Relaxed structures from a DFT study of interstitial O near the interface of amorphous Al2O3 on amorphous InGaZnO4

They can include metastable forms and reference structures, such as a clean host or a free molecule. Learned potentials proposed many of the starting structures, and made any amorphous part.

A periodic cell (Al52Ga20In20O159Zn20), relaxed in r2SCAN:
271
Lattice="11 0 0 0 11 0 0 0 25.6374" pbc="T T T"
O 7.563 9.511 0.208
O 0.285 9.931 0.232
Ga 8.304 3.752 0.291
In 2.567 3.963 0.5
O 5.679 7.217 0.634
Zn 6.987 0.295 0.739
Zn 3.55 0.582 0.69
Ga 5.696 5.318 1.022
O 8.975 5.354 1.002
In 9.405 9.124 1.023
In 3.563 7.521 1.084
O 1.391 7.741 1.145
O 5.87 3.252 1.173
In 10.952 6.161 1.161
O 3.848 5.381 1.348
O 9.082 2.688 1.616
Zn -0.001 2.908 1.648
O 3.32 9.876 1.634
O 0.385 0.975 1.734
O 3.064 2.228 1.656
Zn 1.44 9.662 1.86
O 0.915 4.509 2.18
O 5.882 0.404 2.405
O 8.741 10.657 2.416
O 9.618 7.582 2.493
Ga 5.818 2.231 2.643
O 6.379 5.606 2.79
Zn 8.408 5.87 2.821
Ga 10.317 0.328 3.069
O 4.189 7.702 3.095
Ga 2.859 2.086 3.464
Zn 8.915 2.932 3.52
O 0.341 9.747 3.51
In 4.199 9.911 3.539
Zn 4.828 4.771 3.821
O 0.949 6.717 3.764
O 7.159 2.299 3.935
O 4.577 2.779 3.915
Ga 1.211 4.866 4.021
Ga 10.645 8.004 3.988
O 9.38 4.679 4.133
In 7.309 10.966 4.116
O 2.902 0.44 4.247
In 5.956 7.332 4.221
O 1.528 2.996 4.299
Zn 2.771 7.144 4.298
O 5.98 9.394 4.388
O 10.053 1.47 4.488
O 3.09 5.208 4.591
O 7.877 7.018 4.89
Zn 1.54 10.284 5.044
O 2.857 8.887 5.111
O 6.025 4.574 5.401
O 8.708 10.037 5.4
Ga 5.952 2.642 5.578
Zn 0.248 2.81 5.748
In 8.156 5.099 5.746
O 10.538 8.068 5.802
O 6.489 0.873 5.883
O 0.809 4.847 5.988
O 4.928 6.967 6.056
In 9.74 0.451 6.452
In 2.837 4.136 6.455
In 8.558 8.236 6.55
O 4.347 2.522 6.66
Zn 0.162 6.477 6.733
O 0.718 10.677 6.731
O 7.538 3.338 6.864
In 3.752 8.365 6.93
Zn 2.987 1.019 7.064
O 9.989 2.414 7.178
O 1.695 2.482 7.179
Zn 5.48 5.575 7.264
O 9.178 6.185 7.31
O 4.14 10.433 7.308
O 1.672 7.644 7.604
In 6.348 10.825 7.636
O 6.976 8.795 7.759
O 7 4.34 7.89
Ga 0.767 9.263 7.91
O 8.458 0.269 8.151
O 3.973 4.624 8.158
In 8.213 2.354 8.615
Ga 4.541 2.758 8.598
O 6.143 1.796 8.728
O 10.101 8.974 8.685
In 0.318 2.967 8.809
Zn 8.413 5.45 9.005
O 4.17 8.316 9.015
O 3.409 1.17 9.165
O 5.995 6.123 9.191
Ga 3.881 10.216 9.24
O 1.947 9.752 9.325
O 9.395 3.794 9.593
Zn 2.236 7.58 9.568
O 10.958 1.112 9.703
In 6.307 8.155 9.651
O 5.716 10.321 9.804
O 1.722 3.853 10.009
In 9.422 10.808 10.008
Zn 1.699 0.5 10.127
Ga 4.681 5.298 10.21
O 8.31 7.016 10.227
Ga 9.986 7.817 10.191
O 4.598 3.429 10.394
O 0.498 6.851 10.375
Zn 6.159 1.157 10.592
O 8.127 1.382 10.636
O 3.217 6.401 10.732
Ga 2.942 2.971 11.183
O 9.784 9.285 11.352
In 1.232 5.279 11.605
O 2.235 1.376 11.719
In 9.218 2.78 11.749
O 3.402 9.342 11.802
O 5.459 5.906 11.932
Ga 4.251 7.481 11.949
Zn 7.528 6.23 11.963
O 5.916 8.467 11.966
O 5.238 1.187 12.246
O 10.975 3.644 12.254
O 8.153 4.492 12.386
Zn 5.003 10.295 12.428
O 2.87 4.209 12.52
O 10.152 1.03 12.798
Ga 0.975 1.247 13.042
O 8.324 7.7 13.234
Ga 9.82 8.892 13.155
Ga 2.315 9.09 13.31
Zn 4.401 4.885 13.378
O 0.58 8.246 13.427
O 3.299 7.334 13.489
O 0.62 5.585 13.646
Ga 5.956 2.016 13.684
O 7.811 2.153 13.763
Ga 6.718 8.409 13.766
O 1.569 10.727 13.9
O 5.901 3.824 13.996
Al 0.086 3.968 14.049
Al 7.782 4.034 14.049
O 6.28 10.166 14.066
O 1.026 2.499 14.341
O 9.514 9.896 14.639
Al 0.681 6.956 14.658
In 9.34 1.032 14.798
O 9.467 3.785 14.839
O 7.495 5.555 15.031
O 3.163 9.219 15.09
O 5.763 7.586 15.219
O 4.159 5.676 15.322
Al 3.688 7.492 15.312
O 5.343 1.43 15.371
O 10.246 7.217 15.629
Al 1.991 10.423 15.636
O 2.018 6.765 15.742
Al 6.212 10.911 15.668
O 3.102 3.386 15.837
Al 5.854 5.665 15.817
Al 8.676 6.47 16.036
Al 1.441 2.509 16.086
O 0.697 4.254 16.102
Al 2.492 5.037 16.08
Al 9.869 8.952 16.123
O 7.849 0.295 16.226
O 2.278 0.982 16.31
Al 4.623 2.739 16.41
O 8.213 8.213 16.367
O 0.523 9.646 16.367
O 10.563 1.857 16.48
Al 9.851 3.563 16.663
O 5.773 4.078 16.765
O 5.562 9.733 16.793
Al 6.537 8.195 16.93
O 8.099 2.794 17.238
O 8.95 5.13 17.191
O 3.993 7.652 17.293
O 6.661 6.366 17.367
Al 7.303 4.309 17.619
O 2.77 10.155 17.709
Al 7.916 1.141 17.777
O 4.322 1.92 17.93
O 2.556 5.204 17.855
Al 4.227 9.296 17.852
Al 2.662 1.043 18.147
O 1.568 2.569 18.064
Al 1.03 9.579 18.077
Al 2.761 6.869 18.332
O 10.341 3.503 18.498
O 10.196 9.085 18.512
Al 10.906 1.78 18.63
Al 1.177 4.3 18.624
O 1.397 7.942 18.565
O 6.504 0.523 18.651
O 6.764 8.487 18.712
O 0.891 0.197 18.827
O 9.342 0.801 18.754
O 0.138 5.742 18.876
Al 7.222 6.773 19.142
Al 9.48 5.038 19.206
O 7.485 4.729 19.331
O 8.961 6.826 19.325
Al 10.714 7.429 19.261
Al 5.135 1.503 19.475
O 4.577 9.339 19.639
Al 9.497 10.285 19.643
Al 6.403 9.957 19.791
O 3.357 0.884 19.896
O 3.477 6.741 19.951
O 1.889 4.247 20.34
O 5.965 6.383 20.346
O 0.462 1.914 20.444
O 5.997 2.798 20.456
O 8.014 10.163 20.511
Al 0.992 0.201 20.713
Al 4.864 7.76 20.748
Al 6.167 4.619 20.78
O 2.082 9.759 20.846
O 5.588 0.344 20.886
O 9.789 4.708 20.94
O 0.12 7.479 20.992
Al 3.776 10.465 20.957
Al 2.963 5.474 21.058
O 10.466 10.356 21.071
Al 1.308 3.004 21.472
O 6.223 8.77 21.466
O 4.391 4.572 21.639
Al 6.604 1.658 21.82
Al 0.071 5.787 21.81
Al 1.676 8.177 21.765
O 3.628 8.261 22.007
Al 7.603 9.62 22.142
O 8.269 2.343 22.24
O 1.841 6.289 22.155
O 7.201 4.86 22.292
Al 8.881 4.193 22.382
O 1.011 0.471 22.531
O 2.7 2.462 22.501
O 0.458 3.988 22.637
O 3.882 10.944 22.769
Al 4.151 3.373 22.923
Al 10.622 10.244 22.864
O 7.005 0.112 23.017
O 9.075 9.085 22.994
O 5.613 2.39 23.135
O 9.799 5.947 23.089
Al 2.478 0.862 23.307
O 0.782 8.864 23.271
O 5.032 6.454 23.592
Al 4.152 7.925 23.637
Al 6.588 5.776 23.689
Al 9.289 7.467 23.763
Al 5.363 10.854 23.761
Al 8.707 1.722 23.86
O 10.007 0.54 24.181
O 9.323 3.544 24.186
O 7.585 7.182 24.191
O 5.362 9.143 24.243
Al 0.105 3.958 24.329
O 4.065 3.49 24.693
O 2.836 8.061 24.776
O 2.153 0.559 24.971
Al 5.718 2.651 25.032
Al 1.051 8.412 25.012
O 6.691 4.619 25.07
O 7.517 1.972 25.18
O 1.009 5.173 25.208
O 10.28 7.683 25.223
Al 6.558 8.246 25.192
O 5.21 0.824 25.257
O 0.585 2.6 25.349
Al 0.444 0.765 25.5

A periodic cell (Al52Ga20In20O159Zn20, charge +1, net moment 1 μB), relaxed in r2SCAN:
271
Lattice="11 0 0 0 11 0 0 0 25.6374" pbc="T T T"
O 7.582 9.49 0.23
O 0.297 9.919 0.228
Ga 8.32 3.75 0.299
In 2.591 3.959 0.498
Zn 6.934 0.258 0.689
Zn 3.564 0.568 0.702
O 5.737 7.175 0.677
In 9.428 9.102 1.038
Ga 5.702 5.289 1.1
O 8.978 5.338 1.063
In 10.962 6.151 1.148
In 3.603 7.524 1.079
O 1.409 7.726 1.128
O 5.866 3.231 1.211
O 3.85 5.397 1.324
O 9.128 2.671 1.587
Zn 0.031 2.889 1.616
O 3.377 9.827 1.606
O 0.432 0.969 1.723
O 3.09 2.222 1.666
Zn 1.497 9.658 1.824
O 0.943 4.481 2.163
O 5.855 0.321 2.38
O 9.64 7.547 2.519
O 8.826 10.592 2.475
Ga 5.876 2.156 2.651
O 6.406 5.546 2.903
Zn 8.451 5.829 2.906
Ga 10.397 0.314 3.073
O 4.315 7.71 3.09
Ga 2.893 2.038 3.467
Zn 8.922 2.9 3.486
O 0.418 9.734 3.475
In 4.299 9.892 3.51
O 1.053 6.733 3.688
O 7.266 2.105 3.85
Ga 1.347 4.89 3.941
Ga 10.737 7.995 3.943
O 4.639 2.695 3.953
Zn 5.003 4.685 4.019
In 7.379 10.929 4.094
O 2.916 0.363 4.172
O 9.387 4.598 4.21
Zn 2.871 7.144 4.236
In 6.036 7.308 4.316
O 1.668 3.032 4.372
O 10.162 1.465 4.488
O 6.061 9.361 4.452
O 3.213 5.221 4.555
O 7.949 6.931 5.031
Zn 1.603 10.173 5.02
O 2.965 8.829 5.141
Zn 0.131 2.974 5.637
O 6.152 4.241 5.622
O 8.693 10.109 5.559
Ga 5.647 2.437 5.695
O 10.677 8.194 5.745
O 6.352 0.785 5.805
O 0.826 4.943 5.85
In 8.368 5.04 5.931
O 5.074 6.816 6.164
In 2.748 4.098 6.354
In 9.767 0.587 6.484
O 3.98 2.324 6.605
In 8.695 8.258 6.607
Zn 0.342 6.587 6.681
O 0.835 10.77 6.729
O 9.69 2.682 6.962
In 3.832 8.239 6.963
Zn 2.636 0.892 7.077
O 1.437 2.583 7.185
O 4.112 10.335 7.346
Zn 5.678 5.351 7.389
O 9.512 6.375 7.388
In 6.332 10.671 7.493
O 1.727 7.694 7.618
O 7.565 4.655 7.78
O 7.056 8.768 7.865
Ga 0.787 9.303 7.889
O 6.212 2.667 7.952
O 3.913 4.555 8.041
O 8.335 0.486 8.095
In 8.213 2.666 8.503
O 5.699 1.448 8.634
Ga 4.145 2.715 8.554
O 10.076 9.087 8.606
In 0.291 3.072 8.836
Zn 8.684 5.615 9.027
O 3.125 1.139 9.091
O 4.145 8.291 9.083
Ga 3.82 10.205 9.243
O 5.861 6.073 9.265
O 1.889 9.731 9.374
O 10.842 1.137 9.509
Zn 2.205 7.613 9.613
O 9.515 3.888 9.66
In 6.244 8.118 9.695
In 9.246 10.935 9.929
O 5.583 10.343 9.979
Zn 1.515 0.481 10.123
O 1.737 3.863 10.058
Ga 9.966 7.946 10.14
O 8.295 7.098 10.235
O 4.51 3.337 10.342
Ga 4.6 5.227 10.283
O 0.436 6.918 10.372
O 7.989 1.613 10.5
Zn 6.081 1.242 10.604
O 3.132 6.361 10.769
Ga 2.884 2.927 11.252
O 9.717 9.421 11.283
In 1.206 5.318 11.601
O 2.124 1.338 11.699
In 9.169 2.834 11.749
O 3.364 9.306 11.81
O 5.387 5.848 11.965
Zn 7.508 6.281 11.962
Ga 4.189 7.458 11.968
O 5.884 8.387 11.972
O 5.148 1.221 12.256
O 10.936 3.684 12.263
Zn 5.013 10.285 12.282
O 8.114 4.543 12.389
O 2.856 4.192 12.556
O 10.086 1.065 12.746
Ga 0.908 1.22 13.059
Ga 9.786 8.947 13.085
O 8.3 7.752 13.201
Ga 2.285 9.105 13.315
Zn 4.356 4.888 13.444
O 0.535 8.265 13.383
O 3.247 7.315 13.51
O 0.616 5.599 13.633
Ga 5.909 2.023 13.685
O 7.769 2.175 13.717
Ga 6.688 8.43 13.773
O 1.511 10.721 13.922
O 5.874 3.834 14.012
O 6.246 10.188 14.03
Al 0.069 3.991 14.072
Al 7.745 4.058 14.051
O 1.003 2.504 14.317
Al 0.657 6.982 14.629
O 9.492 9.939 14.582
In 9.287 1.069 14.781
O 9.429 3.783 14.826
O 7.469 5.58 15.027
O 3.123 9.222 15.088
O 5.742 7.603 15.223
O 4.135 5.69 15.344
Al 3.651 7.501 15.324
O 5.318 1.448 15.375
O 10.211 7.229 15.588
Al 6.176 10.917 15.645
O 1.976 6.776 15.74
Al 1.96 10.422 15.661
O 3.076 3.4 15.829
Al 5.835 5.694 15.834
Al 8.65 6.486 16.042
Al 9.839 8.97 16.039
Al 1.414 2.511 16.073
O 0.663 4.26 16.054
Al 2.451 5.048 16.078
O 7.817 0.307 16.205
O 2.256 0.991 16.306
O 10.537 1.867 16.449
Al 4.599 2.758 16.416
O 8.198 8.245 16.351
O 0.472 9.653 16.375
Al 9.822 3.565 16.658
O 5.755 4.098 16.772
O 5.536 9.746 16.786
Al 6.528 8.222 16.934
O 8.082 2.797 17.228
O 8.937 5.138 17.184
O 3.967 7.658 17.289
O 6.663 6.392 17.365
Al 7.291 4.31 17.622
O 2.733 10.151 17.689
Al 7.899 1.139 17.767
Al 4.199 9.306 17.848
O 4.299 1.933 17.931
O 2.516 5.208 17.85
Al 2.639 1.049 18.145
O 1.54 2.577 18.053
Al 0.986 9.577 18.089
Al 2.742 6.871 18.332
O 10.323 3.508 18.492
O 6.489 0.529 18.646
Al 10.891 1.785 18.647
Al 1.167 4.293 18.65
O 1.377 7.937 18.565
O 10.196 9.091 18.579
O 9.328 0.807 18.748
O 6.761 8.502 18.713
O 0.88 0.205 18.831
O 0.128 5.736 18.922
Al 7.213 6.786 19.145
Al 9.458 5.031 19.224
O 7.481 4.732 19.331
O 8.953 6.825 19.334
Al 10.698 7.435 19.27
Al 5.124 1.513 19.473
O 4.562 9.343 19.632
Al 9.483 10.303 19.665
Al 6.391 9.969 19.794
O 3.339 0.887 19.891
O 3.472 6.736 19.941
O 1.9 4.232 20.343
O 5.96 6.385 20.346
O 0.456 1.918 20.451
O 5.992 2.801 20.458
O 7.999 10.182 20.523
Al 0.99 0.201 20.721
Al 4.856 7.762 20.742
Al 6.161 4.622 20.792
O 5.572 0.351 20.881
O 2.081 9.756 20.851
O 9.772 4.692 20.954
O 0.118 7.469 21.007
Al 3.773 10.475 20.952
Al 2.968 5.468 21.051
O 10.459 10.368 21.089
Al 1.322 2.99 21.482
O 6.21 8.775 21.462
O 4.39 4.575 21.645
Al 6.598 1.655 21.825
Al 0.061 5.757 21.825
Al 1.687 8.184 21.781
O 3.626 8.234 22.012
O 1.829 6.287 22.134
Al 7.596 9.613 22.148
O 8.267 2.333 22.25
O 7.191 4.854 22.307
Al 8.863 4.175 22.393
O 1.018 0.473 22.539
O 2.715 2.453 22.506
O 0.474 3.991 22.634
O 3.884 10.924 22.768
Al 4.16 3.372 22.93
Al 10.619 10.243 22.877
O 6.995 0.102 23.019
O 9.071 9.073 22.994
O 5.622 2.397 23.139
O 9.798 5.938 23.097
Al 2.49 0.852 23.315
O 0.782 8.858 23.272
O 5.035 6.434 23.62
Al 4.167 7.91 23.64
Al 6.589 5.753 23.723
Al 9.288 7.459 23.769
Al 5.361 10.83 23.762
Al 8.706 1.71 23.872
O 10.009 0.528 24.185
O 9.33 3.535 24.192
O 7.593 7.16 24.205
Al 0.116 3.94 24.324
O 5.379 9.12 24.264
O 4.077 3.481 24.699
O 2.848 8.053 24.767
O 2.173 0.534 24.976
Al 5.732 2.657 25.042
Al 1.065 8.399 25.011
O 6.7 4.59 25.101
O 5.211 0.817 25.247
O 7.517 1.957 25.191
O 1.011 5.157 25.206
O 10.284 7.67 25.227
Al 6.577 8.218 25.217
O 0.611 2.579 25.325
Al 0.462 0.748 25.491

A periodic cell (Al52Ga20In20O159Zn20, charge +2), relaxed in r2SCAN:
271
Lattice="11 0 0 0 11 0 0 0 25.6374" pbc="T T T"
O 7.579 9.484 0.234
O 0.296 9.913 0.228
Ga 8.312 3.745 0.279
In 2.593 3.956 0.501
Zn 6.928 0.246 0.702
Zn 3.561 0.565 0.705
O 5.734 7.169 0.679
In 9.427 9.101 1.038
Ga 5.698 5.282 1.105
O 8.98 5.323 1.068
In 3.601 7.521 1.081
O 1.409 7.724 1.133
O 5.865 3.228 1.216
In 10.968 6.147 1.151
O 3.847 5.393 1.332
O 9.135 2.71 1.6
Zn 0.047 2.881 1.618
O 3.375 9.825 1.614
O 0.417 0.962 1.721
O 3.086 2.217 1.674
Zn 1.495 9.656 1.824
O 0.942 4.478 2.169
O 5.853 0.323 2.393
O 9.638 7.542 2.515
O 8.816 10.602 2.468
Ga 5.873 2.158 2.66
O 6.404 5.541 2.908
Zn 8.447 5.831 2.908
Ga 10.391 0.306 3.078
O 4.315 7.703 3.093
Ga 2.895 2.035 3.477
Zn 8.924 2.89 3.504
O 0.413 9.729 3.476
In 4.296 9.89 3.517
O 1.048 6.727 3.694
O 7.261 2.11 3.867
Ga 1.342 4.884 3.948
Ga 10.732 7.991 3.941
O 4.639 2.697 3.964
Zn 4.998 4.684 4.022
In 7.37 10.925 4.101
O 2.916 0.363 4.188
O 9.392 4.597 4.201
Zn 2.867 7.14 4.228
In 6.036 7.304 4.318
O 1.669 3.03 4.38
O 10.163 1.469 4.486
O 6.056 9.354 4.459
O 3.209 5.221 4.562
O 7.952 6.926 5.025
Zn 1.598 10.169 5.021
O 2.958 8.822 5.136
O 8.709 10.105 5.537
O 6.149 4.245 5.633
Ga 5.652 2.433 5.706
Zn 0.146 2.963 5.65
O 10.673 8.189 5.746
O 6.347 0.775 5.819
O 0.827 4.94 5.862
In 8.388 5.042 5.926
O 5.071 6.808 6.169
In 2.753 4.106 6.365
In 9.761 0.587 6.477
O 3.983 2.336 6.617
In 8.689 8.262 6.597
Zn 0.347 6.59 6.68
O 0.829 10.774 6.728
O 9.694 2.684 6.962
In 3.829 8.236 6.959
Zn 2.642 0.889 7.071
O 1.448 2.586 7.202
O 4.091 10.331 7.341
Zn 5.692 5.344 7.382
O 9.517 6.374 7.385
In 6.317 10.672 7.519
O 1.725 7.701 7.616
O 7.577 4.669 7.774
O 7.051 8.758 7.845
O 6.227 2.687 7.938
Ga 0.783 9.31 7.889
O 8.333 0.484 8.091
O 3.917 4.561 8.067
In 8.219 2.661 8.504
O 5.696 1.486 8.626
Ga 4.132 2.707 8.568
O 10.071 9.091 8.604
In 0.289 3.075 8.841
Zn 8.693 5.617 9.026
O 3.127 1.125 9.098
O 4.138 8.285 9.09
O 5.861 6.074 9.248
Ga 3.812 10.199 9.241
O 1.879 9.728 9.382
O 10.842 1.145 9.526
Zn 2.194 7.616 9.607
O 9.51 3.891 9.663
In 6.251 8.122 9.683
O 5.614 10.339 9.895
In 9.25 10.931 9.919
Zn 1.516 0.483 10.129
O 1.726 3.87 10.074
Ga 9.963 7.952 10.138
Ga 4.574 5.229 10.24
O 8.294 7.098 10.229
O 4.494 3.342 10.353
O 0.43 6.919 10.364
O 7.99 1.605 10.497
Zn 6.089 1.204 10.594
O 3.122 6.364 10.763
Ga 2.878 2.938 11.267
O 9.715 9.423 11.283
In 1.195 5.333 11.603
O 2.124 1.346 11.705
In 9.161 2.822 11.752
O 3.368 9.322 11.808
O 5.386 5.851 11.935
Ga 4.192 7.471 11.948
Zn 7.508 6.286 11.953
O 5.883 8.401 11.964
O 5.159 1.211 12.246
O 10.917 3.698 12.27
O 8.121 4.551 12.386
Zn 4.992 10.288 12.355
O 2.85 4.208 12.572
O 10.089 1.071 12.752
Ga 0.91 1.213 13.064
Ga 9.785 8.947 13.083
O 8.299 7.749 13.194
Ga 2.283 9.104 13.311
Zn 4.367 4.913 13.425
O 0.536 8.267 13.376
O 3.261 7.317 13.496
O 0.604 5.609 13.628
Ga 5.913 2.03 13.671
O 7.772 2.184 13.708
Ga 6.691 8.427 13.773
O 1.513 10.719 13.925
O 5.878 3.845 13.982
O 6.241 10.185 14.037
Al 0.067 4.002 14.084
Al 7.751 4.068 14.051
O 1.017 2.517 14.304
Al 0.654 6.989 14.629
O 9.488 9.937 14.58
In 9.28 1.064 14.78
O 9.426 3.794 14.827
O 7.467 5.585 15.027
O 3.13 9.224 15.077
O 5.742 7.607 15.222
O 4.139 5.692 15.334
Al 3.658 7.504 15.317
O 5.321 1.457 15.361
O 10.212 7.232 15.59
Al 6.173 10.924 15.649
O 1.982 6.779 15.727
Al 1.967 10.42 15.665
O 3.078 3.403 15.827
Al 5.835 5.703 15.837
O 0.665 4.264 16.041
Al 8.651 6.489 16.041
Al 9.839 8.973 16.041
Al 1.419 2.515 16.068
Al 2.454 5.052 16.07
O 7.814 0.312 16.204
O 2.259 0.995 16.3
O 10.539 1.872 16.422
Al 4.599 2.76 16.412
O 8.198 8.246 16.351
O 0.474 9.653 16.372
Al 9.818 3.565 16.656
O 5.759 4.098 16.759
O 5.536 9.75 16.789
Al 6.529 8.227 16.936
O 8.086 2.8 17.228
O 8.938 5.142 17.187
O 3.968 7.66 17.285
O 6.662 6.394 17.368
Al 7.29 4.313 17.62
O 2.732 10.15 17.678
Al 7.902 1.143 17.768
O 2.511 5.212 17.844
Al 4.2 9.306 17.85
O 4.303 1.932 17.925
O 1.54 2.576 18.05
Al 2.642 1.049 18.14
Al 0.986 9.578 18.086
Al 2.745 6.873 18.329
O 10.326 3.508 18.488
O 6.493 0.533 18.648
O 1.376 7.937 18.562
O 10.195 9.091 18.574
O 9.336 0.808 18.743
Al 10.898 1.786 18.663
Al 1.174 4.291 18.651
O 6.764 8.504 18.715
O 0.886 0.205 18.832
O 0.13 5.732 18.933
Al 7.212 6.787 19.147
Al 9.454 5.028 19.224
O 7.481 4.734 19.329
O 8.956 6.824 19.336
Al 10.699 7.438 19.265
Al 5.125 1.517 19.47
O 4.563 9.345 19.633
Al 9.485 10.303 19.663
Al 6.394 9.972 19.795
O 3.341 0.89 19.886
O 3.475 6.734 19.937
O 1.906 4.228 20.342
O 5.962 6.387 20.351
O 0.459 1.916 20.456
O 5.988 2.806 20.459
O 8.001 10.185 20.524
Al 0.995 0.196 20.723
Al 4.857 7.764 20.742
Al 6.161 4.623 20.794
O 5.573 0.354 20.881
O 2.09 9.755 20.853
O 9.767 4.689 20.954
Al 2.972 5.467 21.048
O 0.122 7.464 21.003
Al 3.779 10.484 20.95
O 10.465 10.358 21.085
Al 1.328 2.988 21.486
O 6.209 8.78 21.464
O 4.39 4.579 21.654
Al 6.595 1.657 21.823
Al 0.058 5.749 21.828
Al 1.694 8.187 21.784
O 3.627 8.219 22.016
O 1.824 6.286 22.124
Al 7.599 9.615 22.148
O 8.264 2.33 22.248
O 7.19 4.851 22.309
Al 8.858 4.165 22.395
O 1.02 0.467 22.54
O 2.717 2.449 22.51
O 0.474 3.99 22.633
O 3.888 10.92 22.769
Al 4.16 3.37 22.936
Al 10.62 10.239 22.876
O 7.003 0.105 23.025
O 9.072 9.069 22.993
O 5.623 2.393 23.145
O 9.796 5.936 23.094
Al 2.492 0.846 23.318
O 0.782 8.852 23.271
O 5.036 6.43 23.635
Al 4.168 7.909 23.645
Al 6.591 5.75 23.725
Al 9.288 7.457 23.77
Al 5.364 10.828 23.765
Al 8.695 1.691 23.866
O 10.007 0.52 24.183
O 9.328 3.53 24.189
O 7.594 7.154 24.21
Al 0.115 3.932 24.324
O 5.381 9.118 24.265
O 4.077 3.476 24.705
O 2.847 8.05 24.77
O 2.173 0.529 24.979
Al 5.728 2.648 25.048
Al 1.064 8.395 25.013
O 6.698 4.587 25.104
O 7.522 1.955 25.201
O 1.01 5.149 25.208
O 10.284 7.663 25.23
Al 6.576 8.213 25.219
O 5.213 0.812 25.254
O 0.606 2.571 25.325
Al 0.459 0.741 25.487
